Relaxed surfaces of AgInS2 (Pna21)

Miller indices refer to the conventional cell with roughly a = 7.0 Å, b = 8.3 Å, c = 6.7 Å. A slab's termination, or an adsorbate's site, needn't be the most stable one. Unless it was free, the lattice is the bulk crystal's, which may come from another functional.

A (010) slab (8 Ag, 8 In and 16 S atoms), relaxed in r2SCAN:
32
Lattice="6.7438 0 0 0 7.0489 0 0 0 28.9755" pbc="T T F"
S 2.48 0.172 6.806
S 5.9 2.804 7.353
In 0.396 0.748 7.725
Ag 3.475 2.177 7.842
Ag 3.273 6.527 9.106
S 2.494 4.008 9.309
In 6.736 4.056 9.315
S 5.878 6.381 9.296
Ag 0.026 0.605 11.358
S 2.596 0.601 11.361
In 3.375 2.97 11.38
S 5.861 3.005 11.388
S 2.578 4.143 13.41
In 3.367 6.494 13.422
Ag 0.026 4.161 13.479
S 5.853 6.552 13.497
S 2.481 0.497 15.478
Ag 3.398 2.888 15.496
In 6.739 0.555 15.554
S 5.95 2.906 15.566
S 2.49 4.044 17.588
In 0.003 4.079 17.596
Ag 3.398 6.444 17.617
S 5.968 6.448 17.614
S 2.506 0.668 19.68
In 3.364 2.993 19.661
S 5.866 3.041 19.666
Ag 6.645 0.522 19.87
Ag 0.103 4.872 21.133
In 3.768 6.301 21.251
S 2.528 4.245 21.622
S 5.852 6.877 22.17

A (010) slab (8 Ag, 8 In and 16 S atoms), relaxed in r2SCAN:
32
Lattice="6.7438 0 0 0 7.0489 0 0 0 28.9789" pbc="T T F"
S 5.988 6.475 6.821
S 2.489 4.047 7.284
In 0.177 4.559 7.829
Ag 3.745 6.229 7.772
Ag 6.619 0.383 9.037
S 5.861 2.892 9.288
In 3.364 2.983 9.314
S 2.49 0.646 9.384
Ag 6.733 4.119 11.382
S 2.559 4.156 11.358
In 3.355 6.508 11.385
S 5.846 6.548 11.365
S 2.48 0.505 13.441
In 6.742 0.532 13.434
Ag 3.396 2.898 13.428
S 5.947 2.885 13.503
S 2.48 4.029 15.538
In 6.742 4.057 15.545
S 5.947 6.409 15.476
Ag 3.396 6.423 15.551
S 2.559 0.632 17.621
Ag 6.733 0.594 17.597
In 3.355 2.983 17.594
S 5.846 3.023 17.613
S 2.49 4.17 19.595
S 5.861 6.417 19.691
In 3.364 6.507 19.665
Ag 6.619 3.907 19.942
In 0.177 1.034 21.15
Ag 3.745 2.705 21.207
S 2.489 0.522 21.695
S 5.988 2.951 22.158

A (100) slab (8 Ag, 8 In and 16 S atoms), relaxed in r2SCAN:
32
Lattice="6.7438 0 0 0 8.2974 0 0 0 26.2306" pbc="T T F"
S 6.1 2.995 6.844
S 5.862 7.251 7.353
Ag 3.915 3.464 7.774
In 3.597 7.38 8.093
In 6.684 1.138 8.241
S 2.475 1.216 8.18
Ag 6.5 4.925 8.335
S 2.435 5.281 8.59
Ag 3.363 0.971 10.576
S 5.942 1.04 10.666
S 5.821 5.116 10.841
In 3.332 5.079 10.927
S 2.459 3.011 11.918
In 6.705 3.057 11.877
Ag 0.021 7.255 11.896
S 2.582 7.201 11.977
Ag 3.393 3.106 14.335
S 5.954 3.052 14.253
S 5.831 7.16 14.313
In 3.333 7.205 14.353
In 6.704 0.93 15.303
S 2.449 0.967 15.389
S 2.57 5.189 15.565
Ag 6.735 5.12 15.655
S 5.807 1.132 17.641
Ag 3.128 0.776 17.896
In 3.312 5.287 17.99
In 0.225 3.231 18.137
S 5.847 5.365 18.051
Ag 0.544 7.613 18.456
S 2.49 3.102 18.878
S 2.729 7.144 19.387

A (011) slab (8 Ag, 8 In and 16 S atoms), relaxed in r2SCAN with the first 12 atoms held:
32
Lattice="7.0489 0 0 0 10.6924 0 0 0 24.1413" pbc="T T F"
S 4.153 0.755 10.476
S 6.42 6.101 10.476
In 6.506 0.275 11.102
In 4.068 5.621 11.102
S 0.507 2.429 11.708
S 3.017 7.775 11.708
Ag 2.902 1.864 12.433
Ag 0.622 7.211 12.433
S 4.032 4.081 13.051
S 6.542 9.428 13.051
Ag 6.427 3.487 13.752
Ag 4.147 8.833 13.752
S 6.624 3.316 7.53
S 3.95 8.662 7.53
Ag 0.218 1.107 8.069
Ag 3.307 6.453 8.069
Ag 4.679 2.483 8.779
Ag 5.895 7.83 8.779
S 2.928 4.407 9.225
S 0.597 9.753 9.225
In 0.477 3.972 9.7
In 3.048 9.319 9.7
S 2.882 0.241 14.38
S 0.643 5.588 14.38
In 3.023 5.169 15.09
In 0.502 10.515 15.09
In 4.123 1.835 15.725
In 6.45 7.181 15.725
S 6.526 1.943 15.8
S 4.047 7.289 15.8
S 2.976 3.545 16.9
S 0.548 8.891 16.9

A (110) slab (8 Ag, 8 In and 16 S atoms), relaxed in r2SCAN with the first 12 atoms held:
32
Lattice="6.7438 0 0 0 10.8874 0 0 0 24.2151" pbc="T T F"
Ag 3.414 4.945 10.291
S 5.968 4.97 10.262
Ag 0.043 0.307 11.24
S 2.596 0.34 11.22
Ag 3.414 8.82 11.623
S 5.968 8.788 11.643
Ag 0.043 4.183 12.572
S 2.596 4.158 12.601
In 3.384 1.846 13.028
S 5.867 1.843 13.077
S 2.496 7.944 13.85
In 0.012 7.993 13.856
S 2.775 10.542 7.245
S 5.989 7.953 7.664
Ag 0.434 10.121 7.936
In 3.748 8.605 8.25
S 2.47 3.352 8.519
S 5.949 1.184 8.867
In 3.501 1.225 9.074
S 2.554 7.214 9.804
In 0.073 7.253 9.912
In 0.554 2.965 9.96
S 5.878 5.732 14.363
In 3.372 5.691 14.526
Ag 3.659 9.839 15.02
S 2.51 1.124 15.194
In 0 0.926 15.326
S 6.009 9.47 15.634
Ag 0.268 4.197 16.229
Ag 3.968 3.28 16.662
S 2.486 5.151 16.668
S 6.005 2.199 17.216

A (110) slab (16 Ag, 16 In and 32 S atoms), relaxed in r2SCAN with the first 24 atoms held:
64
Lattice="6.7438 0 0 0 21.7747 0 0 0 25.567" pbc="T T F"
S 2.496 0.961 11.138
S 2.496 11.848 11.138
In 0.012 0.958 11.187
In 0.012 11.845 11.187
Ag 3.414 9.509 11.643
S 5.968 9.533 11.614
Ag 3.414 20.396 11.643
S 5.968 20.421 11.614
Ag 0.043 4.871 12.592
S 2.596 4.904 12.572
Ag 0.043 15.758 12.592
S 2.596 15.791 12.572
Ag 3.414 2.497 12.975
S 5.968 2.464 12.995
Ag 3.414 13.384 12.975
S 5.968 13.352 12.995
Ag 0.043 8.746 13.924
Ag 0.043 19.634 13.924
S 2.596 8.722 13.953
S 2.596 19.609 13.953
In 3.384 6.41 14.38
S 5.867 6.407 14.429
In 3.384 17.297 14.38
S 5.867 17.294 14.429
S 2.686 0.752 6.842
Ag 4.278 20.818 7.295
Ag 0.922 21.008 7.261
S 6.057 19.257 7.389
S 2.746 4.214 8.485
S 2.554 15.193 8.619
In 3.338 1.776 8.93
S 5.852 1.675 9.016
Ag 0.441 3.686 9.043
S 5.88 12.619 9.018
Ag 0.193 14.911 9.373
In 3.647 13.335 9.582
S 2.472 18.992 9.716
In 6.713 19.013 9.697
S 2.606 7.946 9.79
In 3.408 5.623 10.314
S 5.927 5.619 10.262
In 3.304 16.856 10.408
In 0.35 7.692 10.512
S 5.783 16.769 10.47
S 2.411 1.486 15.097
In 3.722 10.563 15.055
In 6.676 1.399 15.159
In 0.036 12.632 15.253
S 2.555 12.636 15.305
S 5.978 10.309 15.777
In 3.341 21.017 15.87
S 5.844 21.038 15.851
In 0.275 4.92 15.985
Ag 3.564 3.345 16.194
S 2.508 5.636 16.549
Ag 3.813 14.569 16.524
In 6.709 16.479 16.637
S 2.48 16.58 16.551
S 5.926 3.062 16.948
S 6.118 14.042 17.082
S 2.685 20.773 18.178
Ag 4.294 19.022 18.306
Ag 0.906 19.212 18.272
S 6.058 17.503 18.725

A (210) slab (32 Ag, 32 In and 64 S atoms), relaxed in r2SCAN:
128
Lattice="6.7438 0 0 0 36.0597 0 0 0 27.5593" pbc="T T F"
S 5.946 0.152 7.222
S 2.558 2.498 7.22
S 5.865 25.304 7.957
In 3.735 0.542 8.101
In 0.359 2.06 8.116
S 5.808 7.089 8.139
S 2.585 27.692 8.3
S 5.878 14.029 8.438
S 6.064 32.27 8.446
S 2.469 9.559 8.479
Ag 4.102 15.565 8.737
In 3.586 25.517 8.706
Ag 0.746 15.747 8.772
S 2.504 17.333 8.762
S 6.059 21.358 8.97
Ag 0.209 27.277 8.979
In 3.611 7.561 9.059
Ag 0.095 9.196 9.155
Ag 3.828 32.754 9.331
S 2.48 34.959 9.341
Ag 6.462 34.486 9.351
S 2.479 23.552 9.539
Ag 3.42 3.148 9.572
In 6.69 23.568 9.578
S 5.961 3.384 9.746
S 2.49 5.527 9.87
In 0.038 5.792 9.979
Ag 3.93 21.174 10.052
In 3.35 28.773 10.386
S 2.294 13.057 10.517
S 5.82 28.833 10.546
In 6.713 31.161 10.485
S 5.63 10.732 10.628
In 3.148 10.817 10.583
In 6.532 13.108 10.572
S 2.474 31.057 10.638
In 3.168 17.638 11.063
Ag 6.485 20.049 11.062
S 5.661 17.665 11.167
S 5.863 35.762 11.423
S 2.343 20.036 11.497
In 3.371 35.736 11.588
S 2.625 2.032 11.721
Ag 3.351 24.686 11.653
Ag 0.092 2.034 11.825
S 5.943 24.618 11.791
Ag 3.323 6.847 12.004
S 5.896 6.675 12.072
Ag 0.058 26.981 12.07
S 2.618 27.163 12.175
S 2.437 9.175 12.343
Ag 6.631 9.214 12.41
Ag 3.207 13.864 12.764
S 5.781 13.912 12.818
S 5.983 31.968 12.767
In 6.545 16.265 12.947
Ag 3.434 31.882 12.871
S 2.292 16.291 12.956
In 0.008 34.261 13.223
S 2.503 34.255 13.297
In 3.353 20.934 13.518
S 5.844 20.911 13.584
In 6.74 23.191 13.649
S 2.482 23.282 13.657
S 5.854 3.016 13.902
In 3.368 3.106 13.91
S 2.472 5.387 13.975
In 6.725 5.363 14.042
In 3.38 28.096 14.336
S 5.875 28.102 14.263
In 3.174 10.032 14.612
S 5.664 10.007 14.603
S 2.409 12.385 14.742
Ag 0.062 30.475 14.689
Ag 6.579 12.433 14.796
S 2.611 30.389 14.793
Ag 3.259 17.083 15.15
S 5.809 17.123 15.216
S 5.99 35.195 15.384
S 2.524 19.622 15.487
Ag 3.43 35.376 15.49
Ag 6.695 19.45 15.555
Ag 3.464 24.264 15.734
S 2.571 1.68 15.768
S 5.997 24.265 15.838
Ag 6.723 1.612 15.907
In -0.001 26.621 15.971
S 5.715 6.262 16.062
S 2.491 26.595 16.137
S 2.289 8.632 16.392
Ag 3.113 6.249 16.498
In 6.54 8.659 16.497
S 2.258 15.565 16.932
S 5.846 31.3 16.921
In 3.161 13.189 16.987
S 5.666 13.24 17.042
In 6.52 15.48 16.977
S 2.448 33.524 17.013
In 3.341 31.196 17.075
In 6.722 33.585 17.173
Ag 0.558 5.124 17.508
In 3.41 20.505 17.581
S 5.862 20.77 17.69
S 2.589 22.914 17.813
In 3.318 2.73 17.982
S 5.851 2.746 18.021
Ag 0.048 23.149 17.987
S 5.852 27.398 18.218
Ag 3.09 27.871 18.208
Ag 0.456 29.603 18.228
Ag 3.467 17.102 18.404
In 0.239 18.737 18.5
S 2.687 4.939 18.589
Ag 3.581 35.08 18.581
S 5.876 8.965 18.797
Ag 4.118 10.551 18.788
Ag 0.73 10.732 18.822
In 0.215 0.78 18.853
S 2.506 12.268 19.122
S 5.841 16.739 19.081
S 2.692 30.087 19.113
S 5.957 34.665 19.259
S 2.436 19.208 19.42
In 3.731 24.238 19.444
In 0.363 25.755 19.459
S 2.493 0.994 19.603
S 5.93 23.8 20.339
S 2.574 26.145 20.337
